Relaxed structures: amorphous Ti54Sr46 oxide

A learned potential made each cell by melting and quenching, and DFT then relaxed it at 0 K.

A cell of the glass, with its volume free (O60Sr18Ti21), relaxed in r2SCAN+rVV10:
99
Lattice="11.2722 0 0 0 11.2722 0 0 0 11.2722" pbc="T T T"
Ti 1.262 0.428 0.218
O 8.28 5.286 0.238
Ti 9.973 6.173 0.36
O 6.394 10.42 0.404
Ti 6.584 4.598 0.522
O 4.558 3.785 0.568
O 3.365 6.252 0.629
O 2.959 0.602 0.692
Sr 5.417 1.501 0.785
O 11.1 4.708 0.825
O 0.631 7.195 0.824
O 0.05 2.047 0.949
Ti 1.586 5.673 1.065
O 9.196 7.54 1.283
Ti 9.908 0.49 1.376
O 3.556 8.891 1.523
O 5.976 6.033 1.577
Ti 4.552 7.494 1.929
O 0.257 10.987 1.864
O 6.75 3.352 1.994
Ti 6.981 10.157 2.049
O 8.85 10.319 2.051
O 6.242 8.474 2.48
Sr 10.759 8.767 2.558
O 1.772 5.195 2.744
O 9.265 1.713 2.786
Sr 3.659 10.86 2.818
Sr 0.003 3.474 2.897
O 6.235 0.201 2.958
Sr 4.399 4.505 3.1
Sr 7.872 6.608 3.216
Ti 7.962 2.938 3.3
O 3.861 6.969 3.442
O 4.16 2.035 3.455
O 8.939 4.421 3.474
O 10.267 6.473 4.257
O 6.222 5.405 4.588
O 2.374 0.379 4.796
O 1.859 3.088 4.783
Sr 1.455 6.854 4.798
O 10.494 9.553 4.799
Sr 11.075 0.673 4.878
O 7.077 2.735 4.875
Ti 3.477 2.105 5.038
O 4.619 9.9 5.03
O 10.472 3.25 5.198
Ti 9.822 5.058 5.31
Sr 5.169 7.547 5.431
Sr 6.668 0.302 5.472
O 4.469 3.634 5.824
Ti 6.518 4.292 5.962
O 1.991 9.104 5.957
O 7.633 9.14 5.981
Ti 3.329 10.597 5.982
O 3.184 6.178 6.191
Ti 9.491 9.68 6.249
O 9.068 0.189 6.298
Ti 0.808 3.39 6.266
O 8.284 5.1 6.303
O 4.281 0.97 6.374
O 0.045 5.243 6.447
O 0.629 1.777 6.99
Ti 3.769 4.876 7.19
O 5.62 5.462 7.296
O 2.143 3.931 7.505
O 9.446 8.179 7.499
O 6.947 3.014 7.626
Ti 1.39 9.478 7.645
O 11.033 10.299 7.619
O 5.573 8.307 7.674
Ti 7.635 8.364 7.797
O 2.962 10.455 7.957
Sr 10.061 1.178 8.491
Sr 2.855 1.66 8.454
Sr 0.861 5.759 8.646
O 1.171 8.077 8.682
Sr 8.432 4.83 8.877
O 3.528 6.106 8.92
Ti 5.312 6.886 8.867
O 7.284 6.916 8.93
O 4.23 3.644 9.002
Ti 5.9 2.8 9.072
O 7.763 9.605 9.064
Sr 5.39 10.205 9.299
O 5.2 1.22 9.47
O 10.515 3.585 9.457
Sr 10.27 9.121 9.738
O 10.103 6.598 9.946
O 1.106 1.689 10.011
O 4.99 8.043 10.247
O 5.694 5.456 10.275
O 6.963 3.124 10.506
Ti 3.893 4.821 10.528
O 1.109 10.234 10.499
O 1.908 4.437 10.717
Sr 2.593 8.361 10.679
Ti 0.376 3.205 10.769
O 9.767 0.264 10.908
Sr 7.201 7.878 11.175

A cell of the glass, with its volume free (O60Sr18Ti21), relaxed in r2SCAN+rVV10:
99
Lattice="11.1556 0 0 0 11.1556 0 0 0 11.1556" pbc="T T T"
O 7.542 1.533 0.038
Ti 3.922 3.349 0.206
Ti 5.804 0.997 0.539
O 8.287 4.551 0.62
Ti 6.433 4.807 0.653
O 3.878 1.433 0.779
O 10.597 8.353 0.956
O 1.888 7.189 1.145
O 5.737 2.997 1.181
O 1.3 1.738 1.438
O 3.159 4.446 1.37
O 10.77 5.507 1.473
O 7.985 8.265 1.519
O 4.622 8.675 1.508
O 10.165 2.637 1.769
O 6.196 10.907 1.793
O 9.949 10.904 1.871
Ti 9.421 4.187 2.13
O 5.912 5.558 2.15
Ti 0.45 7.246 2.206
Ti 9.377 8.984 2.301
Ti 2.832 1.183 2.37
Ti 11.017 1.003 2.568
Sr 3.749 6.609 2.651
Sr 1.238 3.894 2.821
Ti 5.175 9.608 2.928
Sr 8.008 1.024 3.008
O 3.752 10.856 3.032
O 7.971 3.696 3.184
O 1.008 8.784 3.303
O 1.406 0.255 3.378
O 9.891 7.556 3.403
O 3.116 2.437 3.593
Sr 5.414 3.524 3.622
O 1.311 6.135 3.623
Sr 7.559 6.528 3.716
O 10.164 4.612 4.006
O 6.336 8.543 3.973
Ti 2.38 9.748 3.967
O 8.75 9.914 3.971
O 3.814 8.595 4.05
O 10.464 1.594 4.207
O 6.26 11.068 4.485
O 5.178 5.73 4.92
Ti 8.776 3.541 5.114
Ti 0.334 5.679 5.138
Ti 7.249 9.715 5.098
O 7.851 2.05 5.255
Sr 10.692 9.069 5.425
Sr 1.467 1.544 5.565
O 1.162 4.218 5.645
O 7.628 4.889 5.593
O 2.131 10.11 5.664
O 5.117 3.264 6.22
O 1.038 7.24 6.178
O 7.537 7.473 6.188
Sr 4.536 7.914 6.286
Ti 5.789 4.897 6.409
O 10.142 5.805 6.566
Sr 5.521 0.882 6.683
O 6.124 9.669 6.749
O 8.605 9.831 6.661
O 9.518 3.383 6.887
Sr 9.458 0.977 6.958
Ti 8.406 6.196 7.135
O 0.278 10.65 7.302
O 3.063 0.81 7.399
O 4.527 5.649 7.593
Ti 11.064 4.181 7.724
O 0.743 2.6 7.822
Sr 3.143 3.509 7.815
Ti 7.456 8.805 7.824
Ti 2.051 10.487 7.787
Ti 1.602 7.151 7.915
O 7.072 5.205 8.032
O 2.772 8.658 7.974
O 1.561 5.316 8.139
O 7.292 1.403 8.25
O 8.792 7.437 8.451
O 5.954 7.854 8.634
Ti 5.289 6.197 9.287
O 0.607 7.555 9.336
Sr 8.159 3.448 9.361
O 10.393 4.462 9.383
O 7.947 9.735 9.419
O 9.573 0.795 9.504
Sr 10.457 9.613 9.455
O 1.621 10.621 9.596
Ti 7.761 0.455 9.678
O 3.764 6.709 10.019
Sr 0.695 1.682 10.137
O 2.615 3.241 10.135
O 5.747 11.15 10.225
O 5.213 4.303 10.263
Sr 1.478 5.423 10.649
O 6.66 6.322 10.697
Sr 2.764 8.803 10.729
Sr 9.267 6.619 10.81
Sr 6.342 8.778 11.026

A cell of the glass, with its volume free (O60Sr18Ti21), relaxed in r2SCAN+rVV10:
99
Lattice="11.1092 0 0 0 11.1092 0 0 0 11.1092" pbc="T T T"
Sr 5.97 0.676 0.151
O 0.095 8.092 0.336
Sr 9.846 1.485 0.439
O 1.796 5.087 0.393
Sr 2.009 0.485 0.528
O 3.95 10.296 0.463
O 7.733 2.802 0.766
O 10.954 10.47 0.762
O 8.741 6.897 1.063
O 5.535 8.228 1.06
Ti 10.484 6.373 1.323
O 10.535 4.521 1.364
O 2.929 2.575 1.512
O 7.923 0.238 1.591
Ti 3.327 5.853 1.635
Ti 1.42 3.563 1.666
Sr 7.194 5.097 1.772
Sr 7.744 8.952 2.016
Ti 0.381 9.07 2.024
Ti 4.016 9.195 1.954
O 4.802 5.113 2.341
O 2.07 9.794 2.401
O 0.583 7.216 2.455
O 3.351 7.437 2.469
O 5.71 1.798 2.618
O 0.136 2.607 2.635
Ti 7.443 1.624 2.662
O 2.138 4.805 2.886
O 10.134 9.311 3.127
O 8.315 3.334 3.224
Ti 10.041 3.886 3.331
O 5.055 9.654 3.285
O 9.779 5.753 3.48
O 7.377 7.052 3.649
Sr 3.875 3.12 3.772
O 7.683 0.863 4.324
Sr 5.044 6.95 4.296
O 0.2 0.956 4.633
Sr 1.45 6.562 4.578
Ti 8.65 6.616 4.839
Sr 2.041 10.442 4.806
O 3.472 1.121 5.001
Sr 9.473 10.565 5.041
O 10.253 3.584 5.137
Sr 5.517 0.081 5.153
O 3.162 8.26 5.311
O 3.6 5.135 5.483
Sr 7.823 2.889 5.645
O 8.717 8.276 5.813
Ti 0.192 2.112 5.907
O 7.843 5.409 5.888
O 10.604 6.617 6.133
O 1.554 3.42 6.317
O 0.473 9.299 6.491
O 5.565 2.341 6.655
O 5.345 7.417 6.78
O 9.684 1.741 6.919
Ti 2.632 4.856 6.975
Ti 3.695 8.066 7.002
O 1.02 0.791 7.102
Ti 10.184 8.102 7.06
Sr 3.203 1.745 7.233
O 4.135 9.998 7.246
O 7.19 0.394 7.381
O 2.392 6.686 7.37
Sr 9.855 4.696 7.515
O 9.34 10.055 7.54
Sr 6.058 5.268 7.851
Sr 7.126 8.899 7.896
O 7.594 3.307 8.061
O 3.816 4.16 8.098
Ti 0.642 10.446 8.105
Ti 8.941 0.615 8.186
Ti 6.256 1.861 8.219
O 9.013 7.063 8.34
O 0.994 4.66 8.779
O 0.057 8.663 8.87
O 4.674 0.929 9.044
Ti 4.067 10.206 9.087
O 3.71 8.265 9.161
O 2.134 10.575 9.199
O 10.504 0.098 9.409
O 6.577 7.137 9.603
O 7.942 1.227 9.667
Sr 1.703 6.966 9.736
O 9.736 3.37 9.764
O 5.707 9.654 9.759
O 5.909 2.999 9.877
Ti 7.781 3.294 10.117
Ti 8.592 6.787 10.14
Ti 0.16 4.218 10.296
O 7.754 5.132 10.327
Sr 3.677 3.718 10.414
O 10.35 6.002 10.413
Ti 5.156 7.828 10.432
O 8.674 8.83 10.441
Ti 10.35 9.417 10.395
O 0.93 2.67 10.999
O 4.042 6.273 10.971

A cell of the glass, with its volume free (O60Sr18Ti21), relaxed in r2SCAN+rVV10:
99
Lattice="11.2306 0 0 0 11.2306 0 0 0 11.2306" pbc="T T T"
Sr 4.621 5.484 0.093
O 5.904 7.798 0.326
O 9.874 0.76 0.414
Ti 10.235 2.847 0.454
O 7.349 5.306 0.473
Ti 7.609 7.368 0.542
O 10.218 4.903 0.613
Sr 1.067 11.22 0.614
O 8.547 9.113 0.768
Sr 6.689 2.533 0.948
O 1.963 8.392 1.104
Ti 8.471 10.914 1.07
O 3.285 0.692 1.318
Sr 4.619 9.593 1.429
O 0.403 2.369 1.458
Sr 10.636 8.027 1.56
O 8.97 3.105 1.96
O 4.259 3.314 1.993
Sr 1.886 4.125 2.051
O 8.518 6.847 2.126
Ti 8.423 4.923 2.23
O 3.682 6.16 2.278
O 5.592 0.669 2.37
O 0.834 6.308 2.557
O 8.12 0.364 2.749
Ti 4.093 1.76 2.836
Ti 2.512 7.374 2.809
O 10.974 10.154 2.818
O 6.925 4.435 2.987
Sr 10.413 1.353 3.263
O 3.327 8.853 3.305
O 6.406 9.252 3.349
Ti 6.48 10.956 3.707
O 2.582 1.822 3.916
O 9.458 5.188 3.916
Ti 11.079 5.979 4.113
O 10.605 7.809 4.074
Sr 4.838 4.894 4.168
O 0.91 4.344 4.363
Sr 8.121 7.726 4.386
O 5.01 2.396 4.477
Sr 7.542 2.705 4.628
Ti 10.942 9.653 4.62
O 2.414 6.848 4.77
O 4.933 11.046 4.902
O 0.251 0.196 5.087
O 6.038 6.721 5.233
O 7.362 0.223 5.318
Sr 4.601 8.642 5.347
O 9.28 9.796 5.361
O 9.862 2.308 5.481
Ti 3.392 2.055 5.602
O 3.175 3.835 5.986
Ti 1.448 4.586 6.088
O 0.105 6.092 6.051
O 6.844 4.315 6.241
O 0.623 8.909 6.213
Ti 0.055 1.49 6.346
Ti 1.664 7.436 6.318
Ti 5.768 0.315 6.545
O 1.993 1.337 6.669
O 8.376 6.773 6.699
Ti 8.687 10.973 6.734
Sr 9.477 4.505 6.794
Ti 6.729 6.084 6.811
O 4.538 1.553 7.119
O 0.513 3.412 7.052
O 3.04 8.184 7.243
O 5.294 10.075 7.36
O 10.241 0.54 7.522
O 7.329 1.069 7.544
O 2.108 5.86 7.491
O 5.472 7.101 7.861
O 8.399 9.84 8.05
Sr 2.8 10.59 8.149
Ti 3.772 6.536 8.326
Sr 9.921 7.827 8.335
Sr 5.954 3.127 8.351
O 7.269 5.105 8.673
Sr 2.293 3.256 8.938
O 4.227 4.889 8.87
O 10.017 5.334 9.037
Sr 6.269 9.103 9.318
Sr 8.847 1.037 9.446
O 2.387 1.1 9.923
O 3.445 7.348 9.94
O 1.323 9.567 9.876
Ti 8.377 5.071 10.012
O 11.177 3.2 10.135
O 8.342 7.156 10.138
O 4.483 10.552 10.279
O 8.411 3.195 10.37
Ti 0.128 5.154 10.441
O 0.223 7.117 10.388
O 4.932 2.441 10.461
Ti 1.809 8.03 10.561
Ti 3.933 0.954 10.806
O 1.88 4.93 10.859
O 7.252 0.225 11.166

A cell of the glass, with its volume free (O60Sr18Ti21), relaxed in r2SCAN+rVV10:
99
Lattice="11.2203 0 0 0 11.2203 0 0 0 11.2203" pbc="T T T"
O 10.614 7.653 0.025
O 0.952 1.584 0.115
Ti 1.342 7.808 0.287
O 2.048 4.071 0.522
O 6.137 0.694 0.574
O 9.998 3.214 0.651
Ti 2.619 2.369 0.844
O 7.748 7.167 0.814
O 3.665 0.687 1.106
O 2.412 8.961 1.078
O 8.518 9.899 1.516
Sr 9.789 5.604 1.591
Ti 11.118 2.308 1.722
O 4.214 3.071 1.878
O 10.419 0.67 1.961
O 0.877 6.824 1.985
O 6.046 9.113 2.026
Ti 5.392 1.595 2.133
O 6.833 2.658 2.223
Sr 5.913 4.915 2.306
Ti 7.544 8.348 2.437
Sr 1.664 10.787 2.423
O 1.736 2.091 2.496
Sr 2.158 4.752 2.881
Sr 4.096 8.056 2.937
O 10.895 9.519 3.021
Ti 9.381 10.608 3.015
O 10.99 3.722 3.071
O 8.246 4.787 3.369
O 6.726 7.029 3.499
O 9.604 7.314 3.478
Ti 0.263 7.732 3.494
O 4.095 5.784 3.629
O 5.383 0.989 3.828
O 1.984 8.577 3.894
O 8.259 9.333 4.063
O 8.929 0.613 4.239
O 0.599 5.96 4.543
Sr 7.588 2.638 4.551
Ti 7.86 5.992 4.606
Sr 3.209 1.45 4.889
Ti 11.078 4.128 4.892
O 1.392 11.106 4.962
O 1.48 3.276 5.256
O 3.864 9.955 5.336
Ti 9.264 8.263 5.386
Sr 6.412 10.52 5.429
O 0.025 8.283 5.49
Ti 2.139 9.548 5.484
O 9.728 3.212 5.609
O 6.895 4.962 5.698
O 9.371 6.432 5.808
Sr 4.407 5.663 6.033
O 7.402 7.93 5.965
Sr 10.513 0.88 6.157
Ti 0.585 6.637 6.378
O 2.246 7.063 6.637
O 0.172 4.854 6.845
O 5.887 1.836 6.873
O 9.577 9.369 6.886
O 8.187 0.43 6.986
O 3.014 2.048 7.235
Ti 1.537 3.412 7.265
O 1.678 9.754 7.396
Sr 8.886 4.794 7.522
O 5.063 7.413 7.458
Ti 6.734 7.824 7.65
O 4.888 4.203 8.039
O 0.388 2.333 8.069
Ti 4.627 2.51 8.089
O 6.819 9.585 8.121
Ti 7.297 1.519 8.226
O 10.935 7.33 8.221
Ti 0.144 9.257 8.226
Ti 8.623 10.305 8.293
O 2.177 4.41 8.539
O 10.587 10.91 8.564
O 8.249 2.882 8.655
O 7.755 6.732 8.83
Sr 3.391 8.38 8.914
Sr 1.788 0.592 9.094
O 5.824 1.768 9.428
O 8.098 0.314 9.613
O 9.012 8.958 9.596
Ti 9.78 7.191 9.72
O 4.212 10.567 9.768
O 0.95 9.249 9.885
Sr 0.268 3.889 10.048
O 3.466 2.203 10.135
O 9.543 5.447 10.091
Sr 3.851 4.938 10.211
O 5.477 7.359 10.336
O 2.337 6.793 10.497
Ti 6.915 6.378 10.563
Ti 4.621 0.785 10.674
Sr 6.686 9.653 10.893
Sr 7.724 2.597 11.142
O 6.338 4.766 11.061
Sr 10.262 10.486 11.085

A cell of the glass, with its volume free (O60Sr18Ti21), relaxed in r2SCAN+rVV10:
99
Lattice="11.2174 0 0 0 11.2174 0 0 0 11.2174" pbc="T T T"
Ti 10.989 8.495 0.02
Sr 2.257 2.009 0.124
O 2.891 10.548 0.107
Ti 2.003 5.978 0.207
O 0.255 6.602 0.158
O 3.839 6.728 0.198
O 8.609 1.002 0.522
Sr 5.92 4.087 0.595
O 1.817 4.311 0.725
O 9.227 8.364 0.653
Ti 8.567 10.209 0.704
Ti 10.532 1.015 0.952
O 4.469 2.092 0.959
Sr 10.521 4.425 1.04
O 0.841 8.914 1.507
O 6.217 7.16 1.744
O 0.997 0.407 1.839
O 3.714 8.803 1.765
O 7.18 9.959 1.78
Ti 2.453 10.313 1.868
O 2.164 6.599 2.118
Ti 4.486 6.803 2.136
O 10.324 2.259 2.282
O 9.704 10.786 2.286
O 4.545 5.07 2.404
O 3.652 0.124 2.723
Ti 4.858 1.87 2.739
O 6.338 2.987 2.663
Sr 8.1 1.429 3.017
Sr 8.351 7.845 2.962
Ti 1.089 7.709 3.119
O 10.675 7.089 3.257
O 0.098 4.394 3.434
Ti 11.179 10.764 3.377
Sr 2.438 4.655 3.535
Sr 5.333 9.543 3.537
O 5.972 0.652 3.757
O 1.541 9.725 3.76
O 3.764 2.685 3.87
O 4.341 7.264 4.032
Ti 10.73 2.883 4.182
O 0.121 0.956 4.467
O 9.012 3.182 4.545
O 10.19 9.579 4.51
Sr 5.839 4.331 4.577
O 7.557 6.164 4.766
O 1.794 7.157 4.814
Sr 2.683 0.782 4.952
O 7.286 8.848 5.116
O 8.139 0.2 5.195
Sr 10.122 5.642 5.331
Ti 6.266 0.54 5.62
Ti 3.604 6.897 5.71
Ti 8.852 9.756 5.686
O 4.704 10.776 5.741
O 3.546 5.166 5.811
O 0.067 3.285 5.95
O 6.39 2.263 6.06
Ti 7.291 7.194 6.17
Sr 0.731 8.955 6.186
O 9.336 7.857 6.283
O 5.436 7.283 6.523
Sr 9.106 1.962 6.684
O 3.393 2.318 6.88
O 9.676 10.382 7.244
O 2.018 10.826 7.259
O 8.224 5.916 7.425
O 2.632 7.69 7.36
Sr 1.736 4.029 7.481
O 6.814 10.952 7.483
O 0.043 6.453 7.564
Sr 4.634 9.455 7.726
Ti 2.92 1.036 8.027
Sr 5.586 2.809 8.215
Ti 9.537 7.35 8.224
O 7.996 8.518 8.334
O 8.162 3.256 8.443
Ti 8.131 10.431 8.541
Ti 1.405 7.165 8.677
Sr 0.098 0.017 9.005
O 4.392 0.661 8.969
O 9.011 0.85 8.995
O 1.717 1.952 8.996
Ti 8.028 4.961 9.146
O 10.917 8.405 9.133
O 2.04 5.66 9.419
O 6.351 5.234 9.572
O 9.078 6.411 9.751
O 4.923 8.991 10.11
Ti 8.334 2.215 10.189
O 1.936 8.249 10.19
O 6.591 2.085 10.292
O 7.576 10.161 10.325
Sr 6.931 7.665 10.587
O 10.932 2.093 10.84
O 8.493 3.96 10.894
Sr 5.442 0.09 11.064
Ti 3.498 8.629 11.073
O 10.559 10.396 11.077
